Relaxed surfaces of K3Pt4In4 (I-43m)

Miller indices refer to the conventional cell with roughly a = 8.4 Å. A slab's termination, or an adsorbate's site, needn't be the most stable one. Unless it was free, the lattice is the bulk crystal's, which may come from another functional.

A (100) slab with K14 beyond the crystal's formula (In16K26Pt16), relaxed in r2SCAN:
58
Lattice="8.2688 0 0 0 16.5377 0 0 0 32.0977" pbc="T T F"
K 1.863 0.8 7.694
K 6.051 15.808 7.689
K 4.101 4.012 10.213
K 3.907 12.525 10.213
K 8.131 -0.002 11.763
K 8.138 8.268 11.789
K 3.996 0.001 11.931
K 8.165 4.077 11.87
K 4.003 8.269 11.948
K 8.108 12.46 11.872
Pt 3.047 5.109 13.107
Pt 4.958 11.43 13.107
Pt 4.974 3.179 13.158
Pt 3.029 13.358 13.157
In 5.644 5.753 13.53
In 2.36 10.784 13.529
In 2.4 2.535 13.59
In 5.602 14.005 13.588
In 6.572 1.574 14.414
In 1.438 6.693 14.398
In 6.566 9.844 14.396
In 1.432 14.965 14.413
Pt 0.894 1.026 15.031
Pt 7.11 7.247 15.036
Pt 0.895 9.291 15.035
Pt 7.109 15.512 15.03
K 4.002 0 16.049
K 4.002 4.205 16.049
K 4.002 8.269 16.049
K 4.002 12.333 16.048
K 8.136 12.399 16.047
K 8.136 4.138 16.05
Pt 7.109 1.026 17.068
Pt 0.895 7.247 17.062
Pt 7.11 9.291 17.062
Pt 0.894 15.511 17.067
In 1.432 1.572 17.685
In 6.566 6.694 17.701
In 1.438 9.845 17.7
In 6.572 14.964 17.684
In 5.602 2.533 18.509
In 2.4 14.002 18.508
In 2.36 5.754 18.569
In 5.644 10.785 18.568
Pt 3.029 3.18 18.941
Pt 4.974 13.358 18.94
Pt 4.958 5.108 18.991
Pt 3.047 11.429 18.991
K 4.003 8.269 20.15
K 3.996 -0.001 20.167
K 8.108 4.078 20.226
K 8.165 12.46 20.228
K 8.131 0.002 20.335
K 8.138 8.27 20.308
K 3.907 4.013 21.884
K 4.101 12.526 21.885
K 6.051 0.73 24.409
K 1.863 15.737 24.404

A (100) slab with K16 beyond the crystal's formula (In16K28Pt16), relaxed in r2SCAN:
60
Lattice="8.2688 0 0 0 16.5377 0 0 0 32.0977" pbc="T T F"
K 4.065 1.05 7.29
K 4.203 7.219 7.29
K 0 4.134 7.445
K 4.134 12.403 10.168
K 4.134 4.134 10.294
K 0 0.062 11.655
K 0 8.206 11.655
K 4.136 0.023 11.906
K 4.133 8.246 11.906
K 0 12.403 11.908
K 0 4.134 11.957
Pt 5.104 11.442 13.094
Pt 3.164 13.365 13.094
Pt 5.102 3.171 13.206
Pt 3.167 5.098 13.206
In 2.525 10.783 13.532
In 5.744 14.024 13.532
In 2.52 2.519 13.598
In 5.749 5.75 13.598
In 6.721 1.561 14.421
In 1.548 6.708 14.421
In 6.696 9.826 14.363
In 1.573 14.981 14.363
Pt 1.019 9.302 15.011
Pt 7.25 15.504 15.011
Pt 1.032 1.024 15.058
Pt 7.237 7.245 15.058
K 4.144 0 16.049
K 4.125 8.269 16.049
K 0 12.403 16.02
K 4.134 12.403 16.007
K 0 4.134 16.078
K 4.134 4.134 16.09
Pt 7.237 9.292 17.039
Pt 1.032 15.514 17.039
Pt 7.25 1.033 17.087
Pt 1.019 7.236 17.087
In 1.573 1.557 17.735
In 6.696 6.712 17.735
In 1.548 9.83 17.677
In 6.721 14.977 17.677
In 5.749 10.788 18.499
In 2.52 14.019 18.499
In 5.744 2.514 18.566
In 2.525 5.755 18.566
Pt 3.167 11.44 18.891
Pt 5.102 13.367 18.891
Pt 3.164 3.173 19.003
Pt 5.104 5.096 19.003
K 0 12.403 20.14
K 0 4.134 20.189
K 4.133 8.292 20.192
K 4.136 16.515 20.192
K 0 8.331 20.443
K 0 16.475 20.443
K 4.134 12.403 21.803
K 4.134 4.134 21.93
K 0 12.403 24.653
K 4.203 9.319 24.807
K 4.065 15.488 24.807

A (100) slab with In2K14 beyond the crystal's formula (In18K26Pt16), relaxed in r2SCAN:
60
Lattice="8.2688 0 0 0 16.5377 0 0 0 32.0977" pbc="T T F"
K 8.202 2.641 7.749
K 4.114 0.575 7.769
K 3.709 4.745 10.031
K 4.132 12.449 10.245
In 5.918 2.195 10.5
K 8.23 16.383 11.702
K 0.081 8.277 11.772
K 0.004 12.383 11.945
K 0.183 4.16 11.987
K 3.869 16.344 11.967
K 4.272 8.292 12.052
Pt 5.13 3.142 12.802
Pt 5.121 11.44 13.124
Pt 3.234 5.092 13.174
Pt 3.15 13.357 13.188
In 2.543 10.766 13.544
In 2.642 2.5 13.639
In 5.834 5.65 13.579
In 5.756 14.01 13.583
In 6.661 1.587 14.321
In 1.611 6.708 14.399
In 6.734 9.855 14.414
In 1.53 14.955 14.461
Pt 0.997 1.028 14.976
Pt 7.272 7.241 15.017
Pt 1.051 9.295 15.039
Pt 7.206 15.523 15.081
K 4.122 0 16.049
K 0.049 4.13 16.035
K 4.17 8.269 16.049
K 4.19 12.353 16.039
K 4.19 4.184 16.058
K 0.049 12.407 16.063
Pt 7.206 1.015 17.016
Pt 1.051 7.243 17.058
Pt 7.272 9.296 17.081
Pt 0.997 15.509 17.122
In 1.53 1.583 17.637
In 6.734 6.683 17.684
In 1.611 9.829 17.699
In 6.661 14.951 17.777
In 5.756 2.528 18.514
In 5.834 10.888 18.519
In 2.642 14.037 18.459
In 2.543 5.772 18.554
Pt 3.15 3.181 18.909
Pt 3.234 11.446 18.923
Pt 5.121 5.098 18.974
Pt 5.13 13.396 19.296
K 4.272 8.246 20.045
K 3.869 0.194 20.131
K 0.183 12.378 20.111
K 0.004 4.155 20.153
K 0.081 8.261 20.326
K 8.23 0.155 20.396
In 5.918 14.342 21.598
K 4.132 4.089 21.852
K 3.709 11.793 22.066
K 8.202 13.897 24.348
K 4.114 15.963 24.329

A (100) slab with K10 beyond the crystal's formula (In16K22Pt16), relaxed in r2SCAN:
54
Lattice="8.2688 0 0 0 16.5377 0 0 0 32.0977" pbc="T T F"
K 8.239 0 10.227
K 8.243 8.262 10.227
K 4.107 4.137 11.778
K 4.105 12.403 11.78
K 4.104 0 11.945
K 8.241 4.133 11.947
K 4.108 8.27 11.946
K 8.24 12.401 11.941
Pt 0.939 0.966 13.118
Pt 7.272 7.302 13.118
Pt 0.94 9.235 13.117
Pt 7.271 15.57 13.117
In 6.631 1.609 13.567
In 1.581 6.659 13.565
In 6.633 9.879 13.568
In 1.579 14.925 13.565
In 2.538 2.564 14.4
In 5.673 5.704 14.401
In 2.538 10.833 14.4
In 5.673 13.973 14.401
Pt 5.133 3.108 15.032
Pt 3.079 5.16 15.033
Pt 5.132 11.377 15.033
Pt 3.078 13.429 15.033
K 4.106 0 16.048
K 8.243 0 16.049
K 8.24 4.134 16.049
K 4.106 8.269 16.049
K 8.243 8.269 16.049
K 8.24 12.403 16.049
Pt 3.079 3.108 17.065
Pt 5.133 5.161 17.065
Pt 3.078 11.377 17.065
Pt 5.132 13.43 17.065
In 5.673 2.564 17.696
In 2.538 5.704 17.698
In 5.673 10.834 17.697
In 2.538 13.974 17.697
In 1.581 1.61 18.533
In 6.631 6.66 18.531
In 1.579 9.882 18.533
In 6.633 14.927 18.53
Pt 7.272 0.967 18.98
Pt 0.939 7.303 18.979
Pt 7.271 9.236 18.98
Pt 0.94 15.572 18.981
K 4.108 -0.001 20.152
K 8.241 4.136 20.15
K 4.104 8.269 20.152
K 8.24 12.406 20.156
K 4.107 4.132 20.32
K 4.105 12.404 20.318
K 8.243 0.007 21.871
K 8.239 8.269 21.87

A (100) slab with K14Pt4 beyond the crystal's formula (In16K26Pt20), relaxed in r2SCAN:
62
Lattice="8.2688 0 0 0 16.5377 0 0 0 32.0977" pbc="T T F"
K 2.208 1.512 8.39
K 6.095 2.908 9.103
K 2.893 5.747 9.226
K 4.306 12.463 10.258
Pt 3.419 3.165 11.006
Pt 5.348 5.169 11.117
K 8.16 7.972 11.696
K 0.224 0.074 11.804
K 4.314 0.01 11.863
K 0.212 4.107 11.91
K 0.181 12.385 11.926
K 4.368 8.26 11.964
Pt 5.334 3.119 12.95
Pt 3.311 5.133 12.933
Pt 5.293 11.446 13.169
Pt 3.35 13.358 13.169
In 2.706 2.502 13.522
In 2.715 10.771 13.572
In 5.922 14.029 13.601
In 5.944 5.704 13.65
In 6.848 1.627 14.443
In 1.799 6.665 14.4
In 6.928 9.816 14.361
In 1.744 14.989 14.395
Pt 1.195 1.047 15.029
Pt 7.469 7.233 15.049
Pt 1.237 9.264 15.037
Pt 7.424 15.547 15.033
K 4.301 0 16.049
K 4.25 4.099 15.991
K 4.358 8.269 16.049
K 0.195 12.399 16.005
K 0.195 4.139 16.092
K 4.25 12.439 16.107
Pt 7.469 9.305 17.049
Pt 7.424 0.991 17.065
Pt 1.237 7.274 17.06
Pt 1.195 15.491 17.069
In 1.744 1.548 17.703
In 6.928 6.722 17.737
In 1.799 9.872 17.698
In 6.848 14.911 17.655
In 5.944 10.834 18.447
In 5.922 2.509 18.497
In 2.715 5.767 18.526
In 2.706 14.036 18.575
Pt 3.35 3.179 18.929
Pt 5.293 5.092 18.929
Pt 5.334 13.419 19.148
Pt 3.311 11.404 19.164
K 4.368 8.278 20.134
K 0.181 4.153 20.172
K 0.212 12.431 20.188
K 4.314 16.527 20.235
K 0.224 16.464 20.293
K 8.16 8.566 20.402
Pt 5.348 11.368 20.981
Pt 3.419 13.372 21.091
K 4.306 4.074 21.84
K 2.893 10.79 22.872
K 6.095 13.629 22.995
K 2.208 15.026 23.708

A (100) slab with K3 beyond the crystal's formula (In12K12Pt12), relaxed in r2SCAN:
36
Lattice="8.2688 0 0 0 8.2688 0 0 0 27.9633" pbc="T T F"
K 4.134 4.134 7.722
K 4.134 0 7.774
K 0 4.134 7.774
Pt 0.965 0.965 9.007
Pt 7.304 7.304 9.007
In 6.669 1.6 9.446
In 1.6 6.669 9.446
In 2.555 2.555 10.273
In 5.714 5.714 10.273
Pt 5.162 3.107 10.883
Pt 3.107 5.162 10.883
K 4.134 0 11.921
K 0 4.134 11.921
K 0 0 11.971
Pt 3.123 3.123 12.922
Pt 5.146 5.146 12.922
In 5.759 2.51 13.511
In 2.51 5.759 13.511
In 1.624 1.624 14.452
In 6.644 6.644 14.452
Pt 7.258 1.011 15.042
Pt 1.011 7.258 15.042
K 4.134 0 16.042
K 0 4.134 16.042
K 4.134 4.134 15.993
Pt 1.027 1.027 17.08
Pt 7.242 7.242 17.08
In 6.689 1.58 17.69
In 1.58 6.689 17.69
In 2.534 2.534 18.517
In 5.735 5.735 18.517
Pt 5.1 3.169 18.956
Pt 3.169 5.1 18.956
K 0 0 20.241
K 4.134 0 20.189
K 0 4.134 20.189

A (100) slab with In4K14 beyond the crystal's formula (In20K26Pt16), relaxed in r2SCAN:
62
Lattice="8.2688 0 0 0 16.5377 0 0 0 32.0977" pbc="T T F"
K 4.076 1.246 7.733
K 0.305 3.545 8.212
K 4.433 5.883 9.416
In 5.796 2.71 10.323
K 4.095 12.339 10.281
In 2.93 3.164 10.747
K 0.006 0.349 11.603
K 0.123 8.303 11.73
K 8.218 12.522 11.894
K 4.043 16.404 11.898
K 8.247 4.381 12.141
K 4.23 8.394 12.174
Pt 5.11 3.126 12.856
Pt 3.13 5.102 12.897
Pt 5.075 11.449 13.225
Pt 3.114 13.383 13.17
In 2.48 2.485 13.566
In 2.446 10.836 13.577
In 5.69 14.023 13.618
In 5.627 5.684 13.658
In 1.449 15.025 14.317
In 6.599 1.619 14.394
In 1.642 6.692 14.372
In 6.74 9.841 14.434
Pt 7.268 7.22 14.97
Pt 7.161 15.553 15.047
Pt 0.938 1.055 15.06
Pt 1.045 9.281 15.075
K 4.025 0 16.049
K 3.999 4.078 16.001
K 4.173 8.269 16.049
K 8.243 12.418 16.015
K 8.243 4.12 16.083
K 3.999 12.46 16.097
Pt 1.045 7.256 17.023
Pt 0.938 15.482 17.038
Pt 7.161 0.984 17.051
Pt 7.268 9.318 17.128
In 6.74 6.696 17.664
In 1.642 9.846 17.726
In 6.599 14.919 17.704
In 1.449 1.513 17.78
In 5.627 10.853 18.44
In 5.69 2.515 18.479
In 2.446 5.702 18.52
In 2.48 14.053 18.532
Pt 3.114 3.155 18.928
Pt 5.075 5.088 18.873
Pt 3.13 11.435 19.201
Pt 5.11 13.412 19.242
K 4.23 8.143 19.924
K 8.247 12.157 19.957
K 4.043 0.133 20.2
K 8.218 4.015 20.204
K 0.123 8.235 20.368
K 0.006 16.189 20.494
In 2.93 13.373 21.351
K 4.095 4.199 21.816
In 5.796 13.828 21.774
K 4.433 10.655 22.682
K 0.305 12.993 23.886
K 4.076 15.291 24.364
